Relaxed crystal structures

CoPd5 (Cmmm), relaxed in r2SCAN:
{"group": "Cmmm", "cell": {"a": 3.862, "b": 11.585, "c": 3.885}, "sites": [["Co", "2a", 0, 0, 0], ["Pd", "2c", 0.5, 0, 0.5], ["Pd", "4i", 0, 0.3379, 0], ["Pd", "4j", 0, 0.1643, 0.5]]}

Mn5Co6As (Cmmm), relaxed in r2SCAN:
{"group": "Cmmm", "cell": {"a": 4.022, "b": 12.107, "c": 5.701}, "sites": [["Mn", "2a", 0, 0, 0], ["Mn", "4i", 0, 0.332, 0], ["Mn", "4j", 0, 0.3321, 0.5], ["Co", "4l", 0, 0.5, 0.2517], ["Co", "8n", 0, 0.166, 0.2522], ["As", "2d", 0, 0, 0.5]]}
